Relaxed surfaces of PTe31Cd15AlZn16 (Cm)

Miller indices refer to the conventional cell with roughly a = 17.6 Å, b = 17.6 Å, c = 12.6 Å, beta = 90.0°. A slab's termination, or an adsorbate's site, needn't be the most stable one. Unless it was free, the lattice is the bulk crystal's, which may come from another functional.

A (11-1) slab (2 Al, 30 Cd, 2 P, 62 Te and 32 Zn atoms), relaxed in r2SCAN with the first 64 atoms held:
128
Lattice="12.5697 0 0 -0.0311 17.8629 0 0 0 30.229" pbc="T T F"
Te 0.074 3.541 11.734
Zn 11.163 5.946 11.72
P -0.005 7.782 11.671
Te 6.251 7.78 11.68
Te -0.026 16.714 11.69
Te 6.25 16.742 11.679
Cd 4.721 1.212 11.801
Cd 11.028 1.195 11.756
Zn 4.684 5.617 11.793
Cd 11.166 9.855 11.761
Cd 4.678 10.121 11.775
Zn 10.987 14.544 11.774
Zn 4.692 14.584 11.767
Te 6.302 3.519 11.866
Te 6.267 12.442 11.866
Te 12.532 12.382 11.902
Cd 1.387 7.892 13.736
Te 3.114 5.624 13.915
Te 9.495 5.603 13.852
Te 3.124 14.52 13.917
Te 9.426 14.511 13.932
Zn 1.615 3.452 13.977
Zn 7.894 3.479 14.006
Cd 7.879 7.915 14.001
Zn 7.874 12.348 13.99
Zn 1.597 12.357 14.001
Cd 1.533 16.835 14.031
Cd 7.838 16.847 14.014
Te 3.147 1.294 14.112
Te 9.453 1.319 14.083
Te 3.086 10.176 14.095
Te 9.49 10.236 14.066
Te 0.015 3.381 16.117
Te 6.292 3.369 16.145
Te 6.29 12.303 16.141
Cd 4.71 5.694 16.228
Cd 11.001 5.715 16.22
Zn 4.687 10.192 16.198
Cd 4.683 14.605 16.249
Zn 4.698 1.225 16.281
Zn 11 1.234 16.253
Te 0.037 8.025 16.265
Te 6.263 8.043 16.329
Zn 11.002 10.124 16.254
Te 0.072 12.325 16.283
Cd 10.982 14.664 16.269
Te 6.246 16.941 16.343
Te -0.012 16.969 16.365
Te 3.097 1.09 18.405
Te 9.464 1.163 18.416
Zn 1.523 7.96 18.449
Te 9.422 10.096 18.38
Te 3.062 10.219 18.397
Cd 1.572 3.466 18.489
Cd 7.876 3.47 18.471
Zn 7.854 7.948 18.462
Al 1.57 12.423 18.484
Cd 7.87 12.439 18.467
Zn 7.85 16.896 18.473
Te 3.131 5.834 18.557
Te 9.435 5.81 18.557
Te 3.019 14.637 18.561
Te 9.43 14.763 18.59
Zn 1.314 16.882 18.707
Te 6.275 3.3 7.004
Te 0.006 12.207 7.031
Te 6.235 12.176 7.027
Te 0.263 8.006 7.231
Te 6.429 7.959 7.212
Te 0.22 16.9 7.167
Te 6.417 16.931 7.223
Te 0.201 3.311 7.347
Cd 5.079 5.643 7.834
Cd 5.107 14.562 7.813
Cd 11.41 14.572 7.815
Zn 5.12 1.185 7.889
Cd 11.456 5.744 7.907
Zn 5.056 10.045 7.917
Zn 11.393 10.065 7.888
Zn 11.498 1.089 7.976
Cd 7.755 3.437 9.412
Cd 7.733 12.311 9.418
Te 9.388 1.102 9.453
Te 3.044 1.182 9.507
Zn 7.789 7.879 9.47
Te 3.025 9.951 9.513
Te 9.387 10.016 9.515
Cd 1.444 12.309 9.467
Zn 1.453 16.782 9.484
Zn 7.78 16.792 9.477
Al 1.586 3.419 9.569
Te 2.995 5.651 9.678
Te 9.375 5.74 9.683
Zn 1.226 7.888 9.713
Te 9.352 14.646 9.653
Te 3.056 14.664 9.661
Te 6.216 7.908 20.572
Te 12.529 7.869 20.581
Te 0.051 12.547 20.615
Te 6.195 16.801 20.568
P 12.517 16.809 20.559
Zn 11.148 14.958 20.709
Cd 11.121 1.003 20.832
Te 12.52 3.529 20.773
Te 6.237 3.565 20.761
Zn 4.669 5.728 20.775
Zn 10.968 5.694 20.77
Cd 10.947 10.207 20.786
Te 6.265 12.525 20.787
Zn 4.639 14.649 20.804
Cd 4.574 1.247 20.857
Cd 4.617 10.229 20.883
Cd 1.749 16.879 22.249
Zn 8.324 3.503 22.313
Zn 2.062 12.497 22.326
Zn 8.378 12.514 22.31
Zn 2.008 3.501 22.362
Cd 2.019 7.923 22.433
Cd 8.313 7.97 22.392
Cd 8.319 16.855 22.363
Te 9.638 5.632 23.032
Te 3.286 14.64 23.034
Te 9.78 14.576 22.953
Te 3.373 5.606 23.057
Te 3.071 1.313 23.218
Te 9.494 1.369 23.154
Te 9.496 10.348 23.183
Te 3.114 10.328 23.255

A (11-1) slab (2 Al, 30 Cd, 2 P, 62 Te and 32 Zn atoms), relaxed in r2SCAN with the first 64 atoms held:
128
Lattice="12.5697 0 0 -0.0311 17.8629 0 0 0 30.219" pbc="T T F"
Cd 1.362 16.741 11.473
Te 9.469 14.452 11.589
Zn 1.603 3.343 11.738
Zn 7.88 3.334 11.727
Te 3.13 5.506 11.654
Te 9.432 5.497 11.669
Zn 1.59 12.301 11.714
Zn 7.869 12.328 11.743
Te 3.089 14.473 11.652
Cd 7.853 16.764 11.738
Te 3.092 1.162 11.832
Te 9.496 1.222 11.804
Cd 1.539 7.822 11.768
Cd 7.843 7.833 11.752
Te 3.122 10.143 11.849
Te 9.428 10.168 11.82
Zn 4.693 1.178 13.935
Te 6.295 3.289 13.878
Te -0.01 12.23 13.854
Te 6.266 12.218 13.883
Zn 11.007 1.11 13.991
Te 0.077 3.311 14.02
Cd 4.689 5.591 13.986
Cd 10.988 5.65 14.006
Zn 4.673 10.074 14.018
Zn 10.975 10.083 13.99
Cd 4.685 14.543 13.965
Cd 10.976 14.564 13.957
Te 0.012 16.874 14.002
Te 6.251 7.927 14.08
Te -0.007 7.955 14.102
Te 6.237 16.892 14.066
Te 9.428 1.082 16.117
Te 3.067 1.205 16.134
Te 3.071 9.939 16.142
Al 1.575 3.409 16.221
Cd 7.876 3.425 16.204
Zn 7.855 7.882 16.21
Te 9.439 10.012 16.153
Cd 1.546 12.315 16.226
Cd 7.85 12.319 16.208
Zn 1.497 16.809 16.187
Zn 7.828 16.797 16.199
Te 3.025 5.623 16.298
Te 9.436 5.749 16.328
Te 3.106 14.683 16.294
Te 9.41 14.659 16.294
Zn 1.319 7.868 16.444
P -0.005 7.782 18.335
Te 6.251 7.78 18.344
Te 6.25 16.742 18.343
Cd 11.028 1.195 18.42
Te 0.074 3.541 18.398
Zn 11.163 5.946 18.384
Cd 11.166 9.855 18.425
Cd 4.678 10.121 18.439
Zn 10.987 14.544 18.439
Zn 4.692 14.584 18.431
Te -0.026 16.714 18.354
Cd 4.721 1.212 18.465
Te 6.302 3.519 18.531
Zn 4.684 5.617 18.457
Te 6.267 12.442 18.531
Te 12.532 12.382 18.566
Te 9.428 9.909 6.944
Te 3.039 0.861 7.035
Te 9.484 0.965 6.996
Te 2.999 10.093 7.133
Te 9.69 14.624 7.133
Te 9.661 5.647 7.17
Te 3.326 5.711 7.171
Te 3.11 14.486 7.3
Cd 1.998 3.324 7.809
Cd 8.315 3.309 7.808
Zn 8.306 7.749 7.828
Cd 8.337 12.319 7.762
Zn 8.288 16.688 7.827
Zn 1.946 7.767 7.913
Al 1.957 12.3 7.978
Zn 1.639 16.72 8.023
Cd 11.078 0.857 9.365
Cd 4.57 1.079 9.393
Zn 4.66 5.55 9.45
Te 6.243 7.718 9.411
Cd 10.852 10.02 9.364
Zn 11.074 14.802 9.389
Te 6.216 16.638 9.407
Zn 10.944 5.499 9.459
Te 12.481 7.708 9.478
Cd 4.677 10.062 9.491
Zn 4.651 14.483 9.511
P 12.461 16.643 9.461
Te 6.222 3.396 9.616
Te 6.267 12.373 9.603
Te 12.519 12.382 9.565
Te 12.509 3.357 9.672
Te 9.453 5.617 20.463
Te 3.081 5.652 20.544
Cd 1.261 7.92 20.516
Te 9.36 14.533 20.545
Te 3.09 14.518 20.56
Te 9.421 1.315 20.713
Zn 1.619 3.464 20.679
Zn 7.871 3.498 20.723
Te 3.069 10.175 20.739
Te 9.412 10.212 20.659
Zn 1.533 12.35 20.749
Zn 7.825 12.352 20.728
Te 3.131 1.273 20.764
Cd 7.781 7.898 20.792
Cd 1.453 16.814 20.817
Cd 7.749 16.854 20.791
Zn 5.206 1.269 22.333
Zn 11.467 1.256 22.306
Zn 5.13 10.167 22.308
Zn 11.418 10.178 22.302
Cd 5.151 5.675 22.374
Cd 11.459 5.703 22.357
Cd 5.165 14.584 22.392
Cd 11.415 14.583 22.397
Te 0.259 3.362 22.924
Te 6.557 3.373 22.996
Te 0.207 12.273 23.026
Te 6.513 12.253 23.004
Te 0.077 8.058 23.112
Te 6.311 8.038 23.19
Te -0.021 16.973 23.208
Te 6.302 16.974 23.202

A (100) slab (2 Al, 30 Cd, 2 P, 62 Te and 32 Zn atoms), relaxed in r2SCAN with the first 64 atoms held:
128
Lattice="12.6863 0 0 0 17.7583 0 0 0 30.0103" pbc="T T F"
Cd 12.472 0 11.41
Te 7.972 2.089 11.636
Cd 12.674 4.421 11.646
Cd 12.674 13.337 11.646
Te 7.972 15.67 11.636
Al 6.346 0 11.672
Te 1.66 2.158 11.658
Cd 6.321 4.41 11.669
Te 8.047 6.631 11.662
Te 1.7 6.654 11.664
Cd 6.341 8.879 11.666
Cd 12.664 8.879 11.68
Te 1.7 11.104 11.664
Te 8.047 11.128 11.662
Cd 6.321 13.348 11.669
Te 1.66 15.6 11.658
Te 4.718 0 13.779
Te 10.986 0 13.849
Zn 3.15 2.24 13.839
Zn 3.15 15.519 13.839
Zn 9.486 2.172 13.898
Te 10.943 4.413 13.875
Te 4.609 4.453 13.896
Zn 3.127 6.676 13.914
Zn 9.513 6.671 13.889
Te 4.622 8.879 13.909
Te 10.986 8.879 13.923
Zn 3.127 11.083 13.914
Zn 9.513 11.087 13.889
Te 4.609 13.306 13.896
Te 10.943 13.345 13.875
Zn 9.486 15.586 13.898
Cd 6.362 0 16.117
Cd 12.662 0 16.105
Te 1.715 2.216 16.087
Te 8.047 2.233 16.122
Cd 6.342 4.468 16.115
Cd 12.672 4.464 16.126
Te 1.68 6.726 16.146
Te 8.08 6.666 16.126
Cd 6.375 8.879 16.108
Te 1.68 11.032 16.146
Te 8.08 11.093 16.126
Cd 6.342 13.291 16.115
Cd 12.672 13.294 16.126
Te 1.715 15.542 16.087
Te 8.047 15.525 16.122
Cd 12.472 8.879 16.365
Te 4.618 0 18.318
Te 10.951 0 18.338
Zn 3.148 2.22 18.332
Zn 9.523 2.262 18.344
Te 4.615 4.44 18.334
Te 10.923 4.529 18.343
Zn 9.665 6.95 18.284
P 10.936 8.879 18.339
Zn 9.665 10.808 18.284
Te 10.923 13.23 18.343
Te 4.615 13.319 18.334
Zn 3.148 15.538 18.332
Zn 9.523 15.496 18.344
Zn 3.138 6.639 18.37
Zn 3.138 11.12 18.37
Te 4.722 8.879 18.452
Te 8.256 2.212 7.008
Te 8.224 6.653 7.048
Te 8.224 11.105 7.048
Te 8.256 15.546 7.008
Te 1.859 2.106 7.136
Te 1.845 6.639 7.068
Te 1.845 11.119 7.068
Te 1.859 15.652 7.136
Cd 6.85 0 7.769
Cd 0.456 4.377 7.804
Cd 6.812 4.409 7.771
Cd 0.414 8.879 7.777
Cd 6.782 8.879 7.763
Cd 6.812 13.349 7.771
Cd 0.456 13.382 7.804
Cd 0.191 0 7.925
Zn 9.674 1.935 9.225
Zn 9.674 15.823 9.225
P 10.922 0 9.435
Zn 3.1 2.226 9.419
Te 4.606 4.433 9.435
Te 10.911 4.351 9.446
Zn 9.463 6.615 9.358
Zn 3.106 6.655 9.363
Te 4.596 8.879 9.447
Zn 3.106 11.104 9.363
Zn 9.463 11.143 9.358
Te 4.606 13.325 9.435
Te 10.911 13.407 9.446
Zn 3.1 15.533 9.419
Te 10.919 8.879 9.463
Te 4.724 0 9.583
Te 7.917 6.754 20.437
Cd 12.329 8.879 20.431
Te 7.917 11.004 20.437
Te 1.627 2.236 20.51
Te 7.969 2.246 20.504
Te 1.604 6.727 20.523
Te 1.604 11.031 20.523
Te 1.627 15.523 20.51
Te 7.969 15.512 20.504
Al 6.344 8.879 20.564
Cd 6.236 0 20.667
Cd 12.569 0 20.686
Cd 6.204 4.457 20.684
Cd 12.566 4.478 20.664
Cd 6.204 13.301 20.684
Cd 12.566 13.28 20.664
Zn 3.603 6.615 22.143
Zn 3.603 11.143 22.143
Zn 3.561 2.218 22.237
Zn 9.895 2.223 22.243
Zn 9.849 6.716 22.223
Zn 9.849 11.042 22.223
Zn 3.561 15.541 22.237
Zn 9.895 15.536 22.243
Te 4.894 8.879 22.749
Te 4.69 0 23.028
Te 11.012 0 23.041
Te 10.958 4.483 23
Te 11.039 8.879 22.994
Te 10.958 13.275 23
Te 4.685 4.441 23.058
Te 4.685 13.317 23.058

A (010) slab (2 Al, 30 Cd, 2 P, 62 Te and 32 Zn atoms), relaxed in r2SCAN with the first 63 atoms held:
128
Lattice="12.6863 0 0 0.0112 17.7943 0 0 0 30.05" pbc="T T F"
Te 4.634 0.021 11.719
Te 10.968 0.001 11.719
Cd 6.379 2.223 11.719
Cd 12.679 2.235 11.719
Te 11.002 4.491 11.719
Te 4.735 4.561 11.719
Al 6.362 6.668 11.719
Cd 12.488 6.93 11.719
Te 4.744 8.785 11.719
P 10.958 8.898 11.719
Cd 12.495 10.872 11.719
Cd 6.398 11.128 11.719
Te 4.645 13.327 11.719
Te 11.008 13.313 11.719
Cd 6.363 15.57 11.719
Cd 12.687 15.557 11.719
Zn 9.688 8.953 13.648
Te 7.989 6.703 13.807
Zn 3.164 0.007 13.939
Te 1.732 2.252 13.935
Zn 9.503 4.442 13.891
Te 1.677 6.682 13.877
Te 1.702 11.09 13.872
Te 8.102 11.11 13.932
Zn 3.15 13.322 13.922
Zn 9.535 13.348 13.927
Te 1.723 15.572 13.943
Te 8.064 2.217 13.952
Zn 3.167 4.501 13.958
Zn 3.161 8.867 13.959
Te 8.069 15.575 13.967
Zn 9.551 17.79 13.981
Te 10.959 4.464 16.132
Cd 0.004 6.693 16.14
Cd 6.338 6.67 16.129
Te 10.946 8.893 16.069
Cd 0.008 11.11 16.134
Cd 6.364 11.122 16.13
Te 4.631 13.341 16.145
Te 4.632 0.006 16.158
Cd 0.002 2.213 16.183
Cd 6.359 2.225 16.186
Te 4.626 4.444 16.171
Te 4.638 8.903 16.158
Te 10.965 13.361 16.184
Cd 0.01 15.59 16.176
Cd 6.344 15.568 16.187
Te 10.951 17.79 16.247
Te 8.064 6.678 18.349
Zn 9.546 8.893 18.335
Te 1.697 2.193 18.445
Te 8.097 2.213 18.384
Zn 3.144 4.425 18.394
Zn 9.53 4.451 18.39
Te 1.717 6.675 18.373
Zn 3.17 8.904 18.377
Te 1.737 11.149 18.381
Te 8.069 11.114 18.364
Zn 9.509 13.339 18.425
Zn 3.172 13.398 18.358
Te 1.683 15.579 18.439
Zn 3.166 17.764 18.357
Te 7.994 15.601 18.509
Te 10.846 0.019 7.122
Te 4.473 4.463 7.091
Te 4.489 8.911 7.081
Te 4.462 13.325 7.114
Te 10.85 13.327 7.129
Te 4.465 17.788 7.091
Te 10.746 4.486 7.173
Te 10.723 8.886 7.269
Cd 5.896 2.218 7.795
Cd 5.892 6.687 7.844
Cd 5.95 11.124 7.824
Cd 5.907 15.556 7.811
Cd 12.281 15.564 7.818
Cd 12.239 2.275 7.86
Cd 12.245 6.689 7.865
Cd 12.269 11.085 7.879
Zn 3.234 0.004 9.415
Zn 3.225 4.508 9.395
Zn 3.226 8.871 9.375
Zn 3.228 13.312 9.431
Zn 9.592 13.342 9.441
Zn 9.587 17.787 9.415
Te 8.075 2.216 9.48
Te 1.772 2.26 9.514
Zn 9.534 4.452 9.502
Te 8.12 11.116 9.508
Te 1.768 15.568 9.511
Te 8.096 15.57 9.489
Te 1.719 6.687 9.566
Te 1.751 11.083 9.587
Te 7.998 6.708 9.657
Zn 9.768 8.959 9.736
Zn 9.724 0.064 18.627
Te 4.711 4.414 20.544
Te 11.06 4.416 20.544
Te 4.715 8.913 20.535
Te 11.05 8.902 20.525
Te 4.791 13.435 20.531
Te 4.796 17.718 20.527
P 11.025 17.789 20.541
Te 11.047 13.379 20.572
Al 6.38 15.579 20.611
Cd 12.56 1.97 20.732
Cd 6.523 2.231 20.741
Cd 0.094 6.652 20.727
Cd 6.446 6.658 20.706
Cd 0.098 11.144 20.724
Cd 6.493 11.111 20.724
Cd 12.563 15.817 20.741
Zn 9.289 0.099 22.023
Zn 2.741 4.421 22.245
Zn 9.03 13.312 22.189
Zn 2.771 13.408 22.242
Zn 2.778 17.763 22.242
Zn 9.122 4.44 22.268
Zn 2.782 8.889 22.27
Zn 9.116 8.886 22.263
Te 7.858 15.627 22.755
Te 1.64 2.183 22.986
Te 1.718 11.155 23.035
Te 1.616 15.584 23.015
Te 8.071 2.183 23.074
Te 1.668 6.668 23.066
Te 7.996 6.668 23.059
Te 7.993 11.108 23.099

A (111) slab (2 Al, 30 Cd, 2 P, 62 Te and 32 Zn atoms), relaxed in r2SCAN with the first 64 atoms held:
128
Lattice="12.5697 0 0 0.0198 17.8549 0 0 0 30.2107" pbc="T T F"
Zn 11.194 7.645 11.472
Te 9.467 5.587 11.65
Te 3.162 14.481 11.647
Cd 11.019 3.265 11.727
Cd 11.032 12.143 11.745
Te 9.466 14.48 11.671
Te 3.161 0.911 11.85
Cd 4.72 3.244 11.787
Te 3.056 5.556 11.776
Zn 4.715 7.715 11.802
Te 3.145 9.837 11.814
Te 9.526 9.774 11.835
Cd 4.741 12.15 11.765
Zn 4.748 16.617 11.766
Zn 11.044 16.624 11.806
Te 9.463 0.926 11.859
Te 0.105 7.636 13.877
Te 6.333 7.769 13.9
Te 6.323 16.696 13.909
Zn 1.634 0.975 14.013
Zn 7.911 0.964 14.022
Cd 7.907 5.442 13.973
Al 1.606 5.459 13.989
Zn 1.646 9.879 13.987
Zn 7.925 9.908 13.96
Cd 1.603 14.391 14.014
Cd 7.907 14.373 14.01
Te 0.019 16.731 13.969
Te 6.326 3.114 14.087
Te 0.108 3.256 14.066
Te 0.046 12.018 14.077
Te 6.323 12.047 14.09
Te 9.527 1.021 16.135
Te 3.178 9.994 16.146
Te 9.484 9.965 16.121
Te 3.123 1.049 16.195
Zn 4.724 3.152 16.199
Te 3.099 5.351 16.192
Cd 11.059 7.637 16.223
Cd 4.753 7.682 16.206
Zn 11.031 12.134 16.226
Zn 4.729 12.162 16.235
Cd 4.734 16.583 16.229
Zn 11.038 3.207 16.267
Te 9.459 5.333 16.315
Te 9.495 14.297 16.317
Te 3.128 14.285 16.39
Cd 11.223 16.567 16.495
Te 6.299 3.263 18.349
Te 0.074 3.199 18.366
Te 0.05 12.227 18.354
Te 6.308 12.205 18.383
Zn 7.912 14.334 18.447
Cd 1.424 0.669 18.476
Cd 7.915 0.934 18.455
Zn 1.559 5.383 18.452
Zn 7.89 5.395 18.464
Te 6.312 7.538 18.539
Cd 1.595 9.892 18.467
Cd 7.9 9.875 18.455
Zn 1.376 14.568 18.463
Te 0.036 7.55 18.566
P 0.051 16.458 18.566
Te 6.307 16.467 18.569
Te 3.151 1.161 7.005
Te 9.401 1.153 7.002
Te 9.51 9.984 7.041
Te 3.081 10.079 7.052
Te 9.254 5.468 7.201
Te 2.95 14.316 7.182
Te 9.227 14.294 7.18
Te 2.853 5.411 7.287
Cd 4.24 7.724 7.847
Cd 4.308 16.633 7.815
Cd 10.567 16.627 7.819
Zn 4.229 3.326 7.924
Zn 10.522 3.322 7.866
Zn 4.264 12.198 7.912
Zn 10.574 12.181 7.877
Cd 10.812 7.68 7.994
Cd 1.662 1.027 9.387
Cd 7.952 1.042 9.406
Te 0.03 3.351 9.431
Zn 7.922 5.51 9.443
Zn 1.315 5.715 9.422
Cd 1.475 9.696 9.382
Cd 8.005 9.906 9.398
Zn 1.608 14.39 9.436
Te 6.312 3.364 9.483
Te 0.073 12.213 9.451
Te 6.355 12.234 9.466
Zn 7.924 14.398 9.453
P 0.065 7.633 9.676
Te 6.311 7.625 9.684
Te 0.065 16.563 9.668
Te 6.371 16.566 9.662
Zn 11.241 16.496 20.417
Te 3.21 5.45 20.547
Te 9.521 5.453 20.591
Te 3.192 14.402 20.593
Te 9.503 14.435 20.577
Te 3.224 0.848 20.698
Zn 4.806 7.58 20.749
Te 3.256 9.768 20.744
Cd 11.061 12.112 20.693
Te 9.556 0.769 20.766
Cd 11.14 3.119 20.778
Cd 4.874 3.153 20.81
Zn 11.081 7.608 20.766
Te 9.494 9.766 20.803
Cd 4.896 12.073 20.84
Zn 4.836 16.596 20.798
Al 1.233 14.341 22.228
Zn 1.241 0.849 22.321
Zn 7.503 0.847 22.346
Zn 1.226 9.824 22.312
Cd 1.158 5.379 22.416
Cd 7.466 5.384 22.432
Zn 7.438 9.799 22.389
Cd 7.479 14.334 22.444
Te 12.521 16.463 22.89
Te 6.079 7.696 23.05
Te 12.409 7.767 23.051
Te 0.167 12.145 23.071
Te 6.114 16.647 23.087
Te 0.029 2.958 23.212
Te 6.335 2.993 23.215
Te 6.317 11.961 23.266
